Relaxed structures from a DFT study of the etch step *HfF5 + *O + HF(g) + HF(g) → *HfF5-F + *O-H + HF(g) (HF splitting its H-F bond over HfF5 and O, with a second HF as the proton's relay) on amorphous HfO2 with 6.7 F per nm²

They can include metastable forms and reference structures, such as a clean host or a free molecule. Learned potentials proposed many of the starting structures, and made any amorphous part.

A slab (F10H8Hf28O55), relaxed in r2SCAN+rVV10 with the first 49 atoms held:
101
Lattice="11.0452 0 0 -0.3012 10.8186 0 0 0 27.5" pbc="T T F"
H 3.936 6.808 6
O 4.147 7.473 6.655
H 0.503 1.544 7.021
H 2.618 3.776 7.005
O 1.034 0.885 7.479
O 1.971 3.436 7.627
H 6.892 8.544 7.691
O 1.544 9.102 7.869
O 9.528 8.735 8.066
Hf 3.057 7.979 8.209
H 4.377 10.627 8.22
O 2.018 6.307 8.3
O 4.565 9.685 8.312
O 6.901 8.257 8.61
Hf -0.088 9.996 8.559
O 10.165 4.413 8.75
Hf 2.333 1.742 8.914
O 4.261 1.958 8.916
Hf 1.026 4.792 8.981
H 6.879 6.044 8.958
O 9.872 0.572 9.287
O 6.962 5.309 9.578
O 7.571 2.533 9.751
Hf 8.725 8.243 9.782
O 1.72 0.124 9.932
Hf 5.617 9.168 10.042
O 1.548 3.061 10.13
Hf 8.717 4.309 10.109
O 3.958 7.954 10.117
Hf 5.618 2.347 10.356
O 9.403 6.454 10.389
O 10.53 9.066 10.431
O 5.564 0.263 10.567
Hf 8.797 1.012 10.78
O 7.66 9.826 10.836
O 0.983 5.385 10.872
O 5.046 4.194 10.951
O 6.887 7.56 10.973
O 9.74 2.813 11.215
Hf 6.206 5.764 11.69
O 1.466 8.172 11.661
Hf 0.733 10.249 11.7
Hf -0.152 6.857 11.828
Hf 0.517 3.438 11.92
O 7.726 4.499 11.956
O 4.279 2.079 12.061
O 6.846 1.814 12.203
Hf 3.387 7.977 12.179
O 5.192 9.052 12.168
O 9.938 0.189 12.276
O 0.975 1.488 12.344
O 4.179 6.144 12.362
O 10.29 5.045 12.604
O 2.774 10.194 12.588
Hf 5.166 0.327 12.659
Hf 7.389 8.704 12.742
Hf 4.024 3.959 12.822
O 9.399 8.121 12.818
O 2.042 4.089 13.215
O 6.865 6.837 13.387
O 6.703 10.459 13.52
Hf 7.399 3.189 13.597
O 5.774 4.392 13.652
O 0.407 9.881 13.717
O 0.396 6.867 13.926
Hf 10.744 1.066 13.998
O -0.037 3.144 14.22
O 2.98 8.074 14.223
O 8.805 1.78 14.335
O 3.785 2.73 14.549
O 4.443 0.101 14.587
Hf 10.301 5.129 14.588
Hf 2.223 10.086 14.714
O 8.31 4.739 14.755
Hf 10.124 8.609 14.768
O 7.863 8.673 14.924
O 1.577 1.137 15.002
O 6.414 1.913 14.953
Hf 7.806 0.231 15.183
Hf 1.892 3.293 15.194
Hf 7.496 6.602 15.245
O 3.308 5.14 15.418
Hf 1.911 6.85 15.407
O 9.527 10.517 15.356
O 9.487 6.822 15.617
F 5.469 7.108 15.73
O 0.851 5.068 15.819
Hf 4.671 1.631 15.893
O 0.967 8.617 15.856
F 6.453 0.192 16.725
F 2.998 10.812 16.713
F 5.292 3.548 16.75
Hf 4.65 5.503 16.786
F 0.432 2.638 16.911
F 3 2.588 16.897
F 6.796 5.616 16.945
F 3.194 7.078 17.04
H 0.785 1.834 17.358
H 2.11 0.386 17.52
F 1.295 0.647 17.98
F 4.219 5.27 18.613

A slab (F10H8Hf28O55), relaxed in r2SCAN+rVV10 with the first 49 atoms held:
101
Lattice="11.0452 0 0 -0.3012 10.8186 0 0 0 27.5" pbc="T T F"
H 3.936 6.808 6
O 4.147 7.473 6.655
H 0.503 1.544 7.021
H 2.618 3.776 7.005
O 1.034 0.885 7.479
O 1.971 3.436 7.627
H 6.892 8.544 7.691
O 1.544 9.102 7.869
O 9.528 8.735 8.066
Hf 3.057 7.979 8.209
H 4.377 10.627 8.22
O 2.018 6.307 8.3
O 4.565 9.685 8.312
O 6.901 8.257 8.61
Hf -0.088 9.996 8.559
O 10.165 4.413 8.75
Hf 2.333 1.742 8.914
O 4.261 1.958 8.916
Hf 1.026 4.792 8.981
H 6.879 6.044 8.958
O 9.872 0.572 9.287
O 6.962 5.309 9.578
O 7.571 2.533 9.751
Hf 8.725 8.243 9.782
O 1.72 0.124 9.932
Hf 5.617 9.168 10.042
O 1.548 3.061 10.13
Hf 8.717 4.309 10.109
O 3.958 7.954 10.117
Hf 5.618 2.347 10.356
O 9.403 6.454 10.389
O 10.53 9.066 10.431
O 5.564 0.263 10.567
Hf 8.797 1.012 10.78
O 7.66 9.826 10.836
O 0.983 5.385 10.872
O 5.046 4.194 10.951
O 6.887 7.56 10.973
O 9.74 2.813 11.215
Hf 6.206 5.764 11.69
O 1.466 8.172 11.661
Hf 0.733 10.249 11.7
Hf -0.152 6.857 11.828
Hf 0.517 3.438 11.92
O 7.726 4.499 11.956
O 4.279 2.079 12.061
O 6.846 1.814 12.203
Hf 3.387 7.977 12.179
O 5.192 9.052 12.168
O 9.935 0.185 12.276
O 0.964 1.492 12.341
O 4.174 6.143 12.369
Hf 5.169 0.325 12.649
O 10.277 5.045 12.594
O 2.77 10.195 12.58
Hf 7.392 8.703 12.743
Hf 4.018 3.951 12.829
O 9.409 8.115 12.828
O 2.033 4.082 13.232
O 6.868 6.834 13.385
O 6.713 10.458 13.514
Hf 7.384 3.181 13.603
O 5.766 4.392 13.66
O 0.41 9.886 13.728
O 0.424 6.827 13.926
Hf 10.733 1.063 13.996
O -0.044 3.155 14.234
O 2.994 8.095 14.231
O 8.802 1.784 14.333
O 4.46 0.111 14.547
O 3.782 2.714 14.555
Hf 10.283 5.119 14.568
O 8.31 4.74 14.744
Hf 2.24 10.117 14.743
Hf 10.126 8.616 14.775
O 7.854 8.664 14.93
O 1.575 1.155 14.974
O 6.415 1.905 14.963
Hf 7.79 0.239 15.183
Hf 1.901 3.236 15.201
Hf 7.489 6.606 15.247
O 9.513 10.514 15.35
O 3.265 5.128 15.429
Hf 1.93 6.884 15.394
O 9.489 6.816 15.604
F 5.45 7.079 15.709
Hf 4.657 1.595 15.921
O 0.799 5.086 15.927
O 0.958 8.607 15.86
F 3.058 10.814 16.626
F 6.424 0.184 16.721
F 5.291 3.529 16.744
Hf 4.638 5.475 16.778
F 0.392 2.579 16.892
F 2.995 2.599 16.899
F 6.788 5.609 16.938
F 3.195 7.073 17.037
H 0.377 4.935 17.184
H 0.192 3.302 17.555
F 0.026 4.554 18.094
F 4.198 5.249 18.6

A slab (F10H8Hf28O55), relaxed in r2SCAN+rVV10 with the first 49 atoms held:
101
Lattice="11.0452 0 0 -0.3012 10.8186 0 0 0 27.5" pbc="T T F"
H 3.936 6.808 6
O 4.147 7.473 6.655
H 0.503 1.544 7.021
H 2.618 3.776 7.005
O 1.034 0.885 7.479
O 1.971 3.436 7.627
H 6.892 8.544 7.691
O 1.544 9.102 7.869
O 9.528 8.735 8.066
Hf 3.057 7.979 8.209
H 4.377 10.627 8.22
O 2.018 6.307 8.3
O 4.565 9.685 8.312
O 6.901 8.257 8.61
Hf -0.088 9.996 8.559
O 10.165 4.413 8.75
Hf 2.333 1.742 8.914
O 4.261 1.958 8.916
Hf 1.026 4.792 8.981
H 6.879 6.044 8.958
O 9.872 0.572 9.287
O 6.962 5.309 9.578
O 7.571 2.533 9.751
Hf 8.725 8.243 9.782
O 1.72 0.124 9.932
Hf 5.617 9.168 10.042
O 1.548 3.061 10.13
Hf 8.717 4.309 10.109
O 3.958 7.954 10.117
Hf 5.618 2.347 10.356
O 9.403 6.454 10.389
O 10.53 9.066 10.431
O 5.564 0.263 10.567
Hf 8.797 1.012 10.78
O 7.66 9.826 10.836
O 0.983 5.385 10.872
O 5.046 4.194 10.951
O 6.887 7.56 10.973
O 9.74 2.813 11.215
Hf 6.206 5.764 11.69
O 1.466 8.172 11.661
Hf 0.733 10.249 11.7
Hf -0.152 6.857 11.828
Hf 0.517 3.438 11.92
O 7.726 4.499 11.956
O 4.279 2.079 12.061
O 6.846 1.814 12.203
Hf 3.387 7.977 12.179
O 5.192 9.052 12.168
O 9.929 0.186 12.27
O 0.973 1.489 12.342
O 4.194 6.149 12.361
O 10.299 5.053 12.609
O 2.774 10.185 12.579
Hf 5.163 0.322 12.65
Hf 7.398 8.706 12.738
Hf 4.042 3.962 12.81
O 9.415 8.124 12.819
O 2.061 4.078 13.171
O 6.906 6.827 13.368
O 6.706 10.457 13.514
Hf 7.391 3.181 13.606
O 5.777 4.405 13.675
O 0.401 9.908 13.715
Hf 10.726 1.062 13.989
O 0.414 6.856 13.97
O -0.05 3.137 14.202
O 8.794 1.785 14.342
O 2.928 8.075 14.265
O 4.449 0.115 14.55
O 3.806 2.733 14.536
Hf 10.313 5.127 14.592
Hf 2.221 10.092 14.743
O 8.323 4.728 14.76
Hf 10.124 8.631 14.771
O 7.864 8.665 14.92
O 1.52 1.183 15.029
O 6.406 1.906 14.974
Hf 1.911 3.27 15.101
Hf 7.782 0.236 15.184
Hf 7.522 6.596 15.228
O 3.297 5.187 15.364
O 9.505 10.525 15.356
Hf 1.84 6.885 15.527
O 9.505 6.824 15.619
F 5.486 7.067 15.624
O 0.86 4.958 15.814
O 0.944 8.708 15.842
Hf 4.633 1.6 15.907
F 3.354 0.03 16.638
F 6.435 0.173 16.731
Hf 4.655 5.49 16.677
F 5.257 3.526 16.762
F 2.891 2.658 16.859
F 6.788 5.621 16.933
F 3.367 7.106 17.024
F 0.878 6.835 17.631
H 1.174 6.121 18.23
F 4.079 5.156 18.537
H 2.699 5.099 18.953
F 1.736 5.119 19.098

A slab (F10H8Hf28O55), relaxed in r2SCAN+rVV10 with the first 49 atoms held:
101
Lattice="11.0452 0 0 -0.3012 10.8186 0 0 0 27.5" pbc="T T F"
H 3.936 6.808 6
O 4.147 7.473 6.655
H 0.503 1.544 7.021
H 2.618 3.776 7.005
O 1.034 0.885 7.479
O 1.971 3.436 7.627
H 6.892 8.544 7.691
O 1.544 9.102 7.869
O 9.528 8.735 8.066
Hf 3.057 7.979 8.209
H 4.377 10.627 8.22
O 2.018 6.307 8.3
O 4.565 9.685 8.312
O 6.901 8.257 8.61
Hf -0.088 9.996 8.559
O 10.165 4.413 8.75
Hf 2.333 1.742 8.914
O 4.261 1.958 8.916
Hf 1.026 4.792 8.981
H 6.879 6.044 8.958
O 9.872 0.572 9.287
O 6.962 5.309 9.578
O 7.571 2.533 9.751
Hf 8.725 8.243 9.782
O 1.72 0.124 9.932
Hf 5.617 9.168 10.042
O 1.548 3.061 10.13
Hf 8.717 4.309 10.109
O 3.958 7.954 10.117
Hf 5.618 2.347 10.356
O 9.403 6.454 10.389
O 10.53 9.066 10.431
O 5.564 0.263 10.567
Hf 8.797 1.012 10.78
O 7.66 9.826 10.836
O 0.983 5.385 10.872
O 5.046 4.194 10.951
O 6.887 7.56 10.973
O 9.74 2.813 11.215
Hf 6.206 5.764 11.69
O 1.466 8.172 11.661
Hf 0.733 10.249 11.7
Hf -0.152 6.857 11.828
Hf 0.517 3.438 11.92
O 7.726 4.499 11.956
O 4.279 2.079 12.061
O 6.846 1.814 12.203
Hf 3.387 7.977 12.179
O 5.192 9.052 12.168
O 9.929 0.186 12.269
O 0.973 1.489 12.342
O 4.194 6.149 12.362
Hf 5.164 0.323 12.65
O 10.299 5.053 12.609
O 2.773 10.184 12.579
Hf 7.398 8.707 12.738
Hf 4.042 3.962 12.811
O 9.415 8.124 12.819
O 2.061 4.078 13.172
O 6.905 6.828 13.369
O 6.706 10.457 13.515
Hf 7.391 3.181 13.605
O 5.777 4.406 13.676
O 0.4 9.908 13.715
Hf 10.725 1.063 13.988
O 0.414 6.855 13.971
O -0.049 3.137 14.201
O 8.794 1.785 14.342
O 2.929 8.073 14.266
O 4.449 0.115 14.549
O 3.807 2.733 14.536
Hf 10.314 5.127 14.592
Hf 2.22 10.092 14.742
O 8.325 4.728 14.759
Hf 10.124 8.631 14.771
O 7.863 8.665 14.92
O 1.521 1.183 15.028
O 6.407 1.907 14.974
Hf 1.912 3.27 15.101
Hf 7.781 0.237 15.185
Hf 7.523 6.597 15.228
O 3.298 5.187 15.366
O 9.504 10.525 15.356
Hf 1.84 6.884 15.528
O 9.506 6.824 15.619
F 5.486 7.069 15.63
O 0.862 4.957 15.813
O 0.945 8.709 15.839
Hf 4.634 1.598 15.907
F 3.355 0.027 16.637
F 6.428 0.176 16.73
Hf 4.658 5.49 16.678
F 5.255 3.526 16.765
F 2.893 2.652 16.857
F 6.79 5.617 16.93
F 3.362 7.099 17.033
F 0.868 6.846 17.627
H 1.212 6.198 18.275
F 4.11 5.167 18.548
H 2.754 5.216 19.017
F 1.8 5.285 19.208

A slab (F9H7Hf28O55), relaxed in r2SCAN+rVV10 with the first 49 atoms held:
99
Lattice="11.0452 0 0 -0.3012 10.8186 0 0 0 27.5" pbc="T T F"
H 3.936 6.808 6
O 4.147 7.473 6.655
H 0.503 1.544 7.021
H 2.618 3.776 7.005
O 1.034 0.885 7.479
O 1.971 3.436 7.627
H 6.892 8.544 7.691
O 1.544 9.102 7.869
O 9.528 8.735 8.066
Hf 3.057 7.979 8.209
H 4.377 10.627 8.22
O 2.018 6.307 8.3
O 4.565 9.685 8.312
O 6.901 8.257 8.61
Hf -0.088 9.996 8.559
O 10.165 4.413 8.75
Hf 2.333 1.742 8.914
O 4.261 1.958 8.916
Hf 1.026 4.792 8.981
H 6.879 6.044 8.958
O 9.872 0.572 9.287
O 6.962 5.309 9.578
O 7.571 2.533 9.751
Hf 8.725 8.243 9.782
O 1.72 0.124 9.932
Hf 5.617 9.168 10.042
O 1.548 3.061 10.13
Hf 8.717 4.309 10.109
O 3.958 7.954 10.117
Hf 5.618 2.347 10.356
O 9.403 6.454 10.389
O 10.53 9.066 10.431
O 5.564 0.263 10.567
Hf 8.797 1.012 10.78
O 7.66 9.826 10.836
O 0.983 5.385 10.872
O 5.046 4.194 10.951
O 6.887 7.56 10.973
O 9.74 2.813 11.215
Hf 6.206 5.764 11.69
O 1.466 8.172 11.661
Hf 0.733 10.249 11.7
Hf -0.152 6.857 11.828
Hf 0.517 3.438 11.92
O 7.726 4.499 11.956
O 4.279 2.079 12.061
O 6.846 1.814 12.203
Hf 3.387 7.977 12.179
O 5.192 9.052 12.168
O 9.936 0.189 12.273
O 0.956 1.507 12.36
O 4.159 6.144 12.36
Hf 5.151 0.32 12.65
O 10.292 5.037 12.623
O 2.76 10.208 12.568
Hf 4.038 3.962 12.816
O 9.424 8.098 12.847
Hf 7.393 8.702 12.759
O 2.045 4.059 13.201
O 6.843 6.841 13.384
O 6.703 10.466 13.514
Hf 7.375 3.171 13.606
O 5.779 4.402 13.626
O 0.396 9.9 13.726
Hf 10.725 1.06 14.004
O 0.454 6.768 13.982
O 3.035 8.152 14.23
O 8.803 1.777 14.337
O -0.02 3.173 14.346
O 4.441 0.143 14.545
O 3.84 2.743 14.568
Hf 10.251 5.118 14.603
O 8.316 4.741 14.688
Hf 10.126 8.602 14.807
Hf 2.219 10.143 14.758
O 7.828 8.669 14.932
O 1.55 1.178 14.996
O 6.422 1.927 15.006
Hf 1.983 3.266 15.145
Hf 7.778 0.226 15.19
Hf 7.402 6.575 15.261
O 3.207 5.196 15.386
Hf 2.036 6.915 15.363
O 9.506 10.508 15.36
O 9.448 6.804 15.621
F 5.424 7.017 15.763
O 0.957 8.641 15.835
Hf 4.664 1.587 15.967
O 0.742 4.974 16.117
F 3.062 10.789 16.632
F 6.385 0.174 16.714
F 6.747 5.316 16.734
F 2.839 2.485 16.847
F 5.148 3.417 16.981
H 0.765 4.984 17.084
Hf 4.537 5.448 17.051
F 3.104 7.146 17.061
F 3.096 4.762 18.131
F 5.216 6.416 18.547
